Relaxed surfaces of CaNiO3 (Pnma)

Miller indices refer to the conventional cell with roughly a = 5.2 Å, b = 7.4 Å, c = 5.2 Å. A slab's termination, or an adsorbate's site, needn't be the most stable one. Unless it was free, the lattice is the bulk crystal's, which may come from another functional.

A (010) slab (16 Ca, 16 Ni and 48 O atoms), relaxed in r2SCAN with the first 32 atoms held:
80
Lattice="5.2425 0 0 0 10.4074 0 0 0 29.7605" pbc="T T F"
O 4.158 1.067 11.772
O 1.537 1.534 11.772
O 4.158 6.271 11.772
O 1.537 6.738 11.772
Ca 0.257 0.053 13.326
Ca 2.878 2.549 13.326
O 5.183 3.006 13.326
O 2.562 4.8 13.326
Ca 0.257 5.256 13.326
Ca 2.878 7.753 13.326
O 5.183 8.209 13.326
O 2.562 10.004 13.326
O 4.158 1.067 14.88
O 1.537 1.534 14.88
O 4.158 6.271 14.88
O 1.537 6.738 14.88
Ni 2.621 0 15.169
Ni 0 2.602 15.169
Ni 2.621 5.204 15.169
Ni 0 7.806 15.169
O 3.706 3.669 15.457
O 1.084 4.136 15.457
O 3.706 8.873 15.457
O 1.084 9.34 15.457
O 2.681 0.404 17.011
O 0.059 2.198 17.011
Ca 2.364 2.654 17.011
Ca 4.986 5.151 17.011
O 2.681 5.608 17.011
O 0.059 7.402 17.011
Ca 2.364 7.858 17.011
Ca 4.986 10.355 17.011
O 3.811 1.295 7.452
O 1.19 6.511 7.452
Ni 4.753 2.72 7.95
O 1.05 3.643 7.877
O 3.671 4.162 7.877
Ni 2.132 5.086 7.95
Ni 0.247 7.947 7.92
O 3.9 8.781 7.94
O 1.279 9.432 7.94
Ni 2.868 10.266 7.92
O 2.667 0.407 9.636
O 5.235 2.17 9.616
O 2.613 5.636 9.616
O 0.046 7.399 9.636
Ca 2.324 2.645 9.7
Ca 4.945 5.16 9.7
Ca 2.472 7.869 9.743
Ca 5.093 10.343 9.743
O 3.712 3.705 11.142
O 1.091 4.101 11.142
O 3.793 8.938 11.179
O 1.172 9.275 11.179
Ni 2.642 0.003 11.522
Ni 5.212 2.602 11.508
Ni 2.59 5.203 11.508
Ni 0.02 7.803 11.522
O 3.702 8.885 18.625
O 1.081 9.328 18.625
O 3.616 3.614 18.696
O 0.995 4.191 18.696
Ni 5.214 2.625 18.846
Ni 2.593 5.181 18.846
Ni 2.622 -0.001 18.878
Ni 0 7.806 18.878
O 1.465 1.514 19.146
O 4.086 6.291 19.146
O 4.13 1.099 19.187
O 1.509 6.707 19.187
Ca 2.849 7.894 20.574
Ca 0.227 10.319 20.574
Ca 2.783 2.373 20.682
Ca 0.162 5.433 20.682
O 0.005 7.989 20.739
O 2.627 10.224 20.739
O 5.115 2.987 20.77
O 2.494 4.818 20.77
O 0.507 2.078 21.634
O 3.128 5.727 21.634

A (100) slab (8 Ca, 8 Ni and 24 O atoms), relaxed in r2SCAN:
40
Lattice="5.2037 0 0 0 7.3702 0 0 0 25.0525" pbc="T T F"
O 4.133 3.811 7.645
O 4.133 7.245 7.645
Ca 5.11 1.843 8.379
O 2.721 1.843 8.522
O 2.3 5.528 8.456
Ni 2.772 3.767 8.71
Ni 2.772 7.289 8.71
Ca 0.003 5.528 8.756
O 1.055 0.215 9.605
O 1.055 3.47 9.605
O 3.625 3.948 10.257
O 3.625 7.107 10.257
Ca 2.495 1.843 10.922
O 4.816 1.843 11.12
O 0.433 5.528 11.096
Ni 0.045 3.689 11.164
Ni 0.045 7.366 11.164
Ca 2.64 5.528 11.598
O 1.531 0.292 12.279
O 1.531 3.393 12.279
O 4.133 3.977 12.774
O 4.133 7.078 12.774
Ca 0.038 1.843 13.454
Ni 2.646 0.004 13.888
Ni 2.646 3.681 13.888
O 2.214 5.528 13.933
O 3.035 1.843 13.956
Ca 5.097 5.528 14.131
O 1.023 0.263 14.795
O 1.023 3.422 14.795
O 3.657 3.9 15.448
O 3.657 7.155 15.448
Ni 0.171 0.081 16.342
Ca 2.605 1.843 16.297
Ni 0.171 3.604 16.342
O 0.12 5.528 16.531
O 4.902 1.843 16.597
Ca 2.508 5.528 16.673
O 1.531 0.126 17.408
O 1.531 3.559 17.408

A (010) slab (8 Ca, 8 Ni and 24 O atoms), relaxed in r2SCAN with the first 14 atoms held:
40
Lattice="5.2037 0 0 0 5.2425 0 0 0 28.2065" pbc="T T F"
Ni 2.602 0 11.484
Ni 0 2.621 11.484
O 3.669 1.537 11.772
O 4.136 4.158 11.772
Ca 5.151 0.257 13.326
O 0.404 2.562 13.326
Ca 2.654 2.878 13.326
O 2.198 5.183 13.326
O 3.669 1.537 14.88
O 4.136 4.158 14.88
Ni 2.602 0 15.169
Ni 0 2.621 15.169
O 1.067 1.084 15.457
O 1.534 3.706 15.457
O 3.642 1.542 7.517
O 4.164 4.163 7.517
Ni 5.078 2.556 7.885
Ni 2.727 5.177 7.885
O 1.075 1.194 8.004
O 1.527 3.815 8.004
O 3.064 0.138 9.648
Ca 2.493 2.403 9.565
O 4.742 2.76 9.648
Ca 0.109 5.024 9.565
O 1.085 1.116 11.153
O 1.517 3.737 11.153
O 2.984 0.047 17.003
Ca 2.562 2.363 16.997
O 4.822 2.668 17.003
Ca 0.04 4.984 16.997
O 1.07 1.056 18.631
O 1.532 3.677 18.631
Ni 0.01 2.598 18.881
Ni 2.591 5.22 18.881
O 3.697 1.484 19.14
O 4.108 4.105 19.14
Ca 0.039 0.187 20.527
Ca 2.563 2.808 20.527
O 0.211 2.583 20.743
O 2.391 5.205 20.743

A (120) slab (16 Ca, 16 Ni and 48 O atoms), relaxed in r2SCAN with the first 30 atoms held:
80
Lattice="5.2037 0 0 0 12.8163 0 0 0 26.8394" pbc="T T F"
O 3.669 7.882 11.32
O 1.067 7.18 11.532
O 3.669 1.142 11.792
Ca 0.053 5.189 12.032
O 2.198 11.759 12.146
Ni 0 2.195 12.18
O 3.006 5.448 12.214
Ni 0 8.603 12.18
Ca 5.151 12.017 12.328
O 1.534 3.248 12.567
O 4.136 10.026 12.828
O 1.534 9.324 13.04
O 4.136 3.286 13.3
Ca 2.549 7.333 13.54
O 0.404 1.087 13.653
Ni 2.602 4.339 13.687
O 4.8 7.592 13.721
Ni 2.602 10.748 13.687
Ca 2.654 1.345 13.835
O 1.067 5.393 14.075
O 3.669 12.171 14.335
O 1.067 11.469 14.547
O 3.669 5.431 14.807
Ca 0.053 9.478 15.047
Ni 0 0.076 15.195
O 2.198 3.231 15.161
Ni 0 6.484 15.195
O 3.006 9.737 15.229
Ca 5.151 3.49 15.342
O 1.534 7.537 15.582
O 0.201 5.731 7.745
Ca 2.76 11.812 7.725
O 5.06 12.102 7.721
O 1.103 9.882 7.829
O 3.896 3.601 7.872
Ca 2.525 5.455 7.882
O 1.081 3.227 8.015
Ni 2.615 2.513 8.103
Ni 2.423 8.935 8.261
O 3.901 9.778 8.299
O 2.838 1.015 8.951
Ni 0.015 4.407 9.026
O 2.35 7.396 9.024
Ni 0.052 10.84 9.092
Ca 0.009 1.021 9.213
Ca 5.135 7.531 9.374
O 1.626 11.687 9.614
O 4.042 5.611 9.838
O 1.52 5.018 9.954
O 4.173 11.849 10.235
O 4.9 3.112 10.474
O 0.389 9.506 10.481
Ni 2.613 0.044 10.708
Ni 2.58 6.457 10.712
Ca 2.675 3.169 10.784
Ca 2.662 9.898 10.94
O 1.167 1.149 11.072
O 4.147 1.519 15.864
O 1.499 0.787 16.075
O 4.123 7.563 16.324
Ca 2.528 11.64 16.593
Ni 2.642 2.216 16.748
Ni 2.595 8.598 16.733
O 0.361 5.502 16.809
Ca 2.658 5.612 16.823
O 4.796 11.927 16.782
O 1.001 9.513 17.161
O 3.668 3.605 17.477
O 1.073 2.927 17.581
O 3.622 9.701 17.886
Ca 0.01 0.99 18.054
O 2.833 1.048 18.083
Ni 0.035 4.257 18.145
Ni 5.134 10.652 18.052
O 2.397 7.481 18.151
Ca 0.077 7.55 18.235
O 0.971 11.717 19.122
O 0.821 5.309 19.419
O 4.648 5.518 19.383
O 4.831 11.863 19.457

A (021) slab (16 Ca, 16 Ni and 48 O atoms), relaxed in r2SCAN with the first 28 atoms held:
80
Lattice="5.2425 0 0 0 12.7528 0 0 0 26.8484" pbc="T T F"
Ca 2.878 7.405 11.199
O 0.059 0.742 11.402
O 1.084 3.222 11.55
O 3.706 2.84 11.82
O 1.084 9.932 12.021
O 3.706 9.55 12.291
O 2.681 12.03 12.439
Ca 0.257 5.367 12.642
Ni 0 2.136 12.672
Ni 0 8.513 12.672
Ca 4.986 11.658 12.703
O 2.562 4.995 12.906
O 1.537 7.475 13.054
O 4.158 7.094 13.324
O 1.537 1.432 13.525
O 4.158 1.051 13.795
O 5.183 3.531 13.943
Ca 2.364 9.62 14.146
Ni 2.621 0.013 14.176
Ca 2.878 3.158 14.206
Ni 2.621 6.389 14.176
O 0.059 9.248 14.409
O 1.084 11.728 14.557
O 3.706 11.347 14.827
O 1.084 5.685 15.028
O 3.706 5.304 15.298
O 2.681 7.784 15.446
Ca 0.257 1.121 15.649
O 2.241 9.554 6.942
O 3.63 9.358 7.137
Ca 2.273 5.346 8.221
Ni 2.647 8.274 8.233
Ca 2.924 11.39 8.245
O 0.08 11.571 8.187
O 0.019 4.965 8.335
O 1.054 7.399 8.46
O 0.876 1.273 8.644
Ni 2.441 1.867 8.707
O 3.786 0.837 8.794
O 3.662 6.95 8.864
O 2.653 3.437 9.394
Ni 5.224 6.299 9.614
Ca 0.22 9.558 9.575
Ni 0.016 12.657 9.639
O 2.568 9.392 9.701
Ca 5.012 3.222 9.751
O 1.65 11.873 10.1
O 4.199 11.295 10.348
O 1.567 5.648 10.448
O 4.184 5.219 10.78
O 5.192 7.76 10.911
Ni 2.623 4.258 11.196
Ni 2.623 10.634 11.203
Ca 2.381 1.085 11.332
Ca 5.002 7.44 15.516
Ni 0.002 10.644 15.645
Ni 0.002 4.268 15.652
O 2.57 0.765 15.937
O 1.563 3.306 16.069
O 4.188 2.877 16.4
O 1.578 9.983 16.5
O 4.272 9.405 16.748
Ca 2.391 5.303 17.097
O 5.19 11.886 17.147
Ni 2.603 2.226 17.234
Ni 2.637 8.621 17.209
Ca 2.841 11.721 17.273
O 0.032 5.088 17.454
O 1.041 1.576 17.985
Ni 5.063 6.658 18.141
O 1.165 7.688 18.055
O 3.497 7.252 18.205
O 3.675 1.126 18.389
O 2.64 3.56 18.513
Ni 0.026 0.251 18.615
Ca 4.894 3.179 18.628
Ca 0.303 9.889 18.604
O 2.702 9.707 18.661
O 1.008 11.92 19.712
O 4.862 11.725 19.906
